Relaxed structures: Fm-3m PaAs(100) on I41/a BaMoO4(001)

2 cells of PaAs(100) on 1 of BaMoO4(001), with [010] along [100]; the film is strained by −3.1% and −3.1% in the plane and +1.0% along its normal. The learned potential PET-MAD placed the film on the substrate, for up to three pairs of terminations. DFT then relaxed up to 6 Å on each side of the interface, with the rest of the substrate held and the rest of the film rigid, and the same atoms of each slab alone.

The interface (8 As, 6 Ba, 6 Mo, 24 O and 8 Pa atoms), relaxed in r2SCAN+rVV10:
52
Lattice="5.5882 0 0 0 5.5882 0 0 0 43.2" pbc="T T F"
O 4.354 2.029 7.196
O 1.219 3.564 7.195
Ba 2.793 5.587 8.132
Mo 5.584 2.792 8.187
O 0.779 1.482 9.125
O 4.805 4.098 9.134
O 3.495 1.492 10.296
O 2.093 4.094 10.296
Ba 5.588 0.001 11.276
Mo 2.795 2.794 11.279
O 1.496 2.102 12.27
O 4.093 3.486 12.27
O 4.093 0.692 13.441
O 1.496 4.896 13.441
Mo 2.794 0 14.433
Ba 0 2.794 14.433
O 2.102 1.299 15.426
O 3.486 4.29 15.426
O 4.896 1.299 16.597
O 0.692 4.29 16.597
Mo 0 0 17.59
Ba 2.794 2.794 17.59
O 1.299 0.692 18.582
O 4.29 4.896 18.582
O 4.29 2.102 19.754
O 1.299 3.486 19.754
Mo 0.002 2.791 20.727
Ba 2.799 -0.001 20.824
O 0.697 1.483 21.693
O 4.891 4.093 21.699
O 3.536 1.53 23.209
O 2.053 4.04 23.195
Ba 0.007 5.582 23.795
Mo 2.794 2.79 24.226
O 4.213 3.797 24.948
O 1.367 1.795 24.95
As 4.275 1.216 26.943
As 1.303 4.377 26.943
Pa 1.476 1.561 27.103
Pa 4.102 4.033 27.101
Pa 4.176 1.415 29.894
Pa 1.401 4.176 29.894
As 1.38 1.377 30.03
As 4.197 4.214 30.03
As 4.183 1.398 32.761
As 1.389 4.192 32.761
Pa 1.392 1.396 32.93
Pa 4.186 4.19 32.93
Pa 4.175 1.383 35.526
Pa 1.381 4.178 35.526
As 1.377 1.381 35.981
As 4.172 4.175 35.981

The strained slab of Fm-3m PaAs(100) alone (8 As and 8 Pa atoms), relaxed in r2SCAN+rVV10:
16
Lattice="5.5882 0 0 0 5.5882 0 0 0 22.4" pbc="T T F"
As 3.836 1.82 6.585
As 1.042 4.614 6.585
Pa 1.042 1.819 7.064
Pa 3.836 4.613 7.064
Pa 3.84 1.826 9.647
Pa 1.046 4.62 9.647
As 1.046 1.826 9.878
As 3.84 4.62 9.878
As 3.839 1.833 12.563
As 1.045 4.627 12.563
Pa 1.048 1.831 12.732
Pa 3.842 4.625 12.732
Pa 3.831 1.818 15.327
Pa 1.037 4.612 15.327
As 1.034 1.815 15.782
As 3.828 4.609 15.782
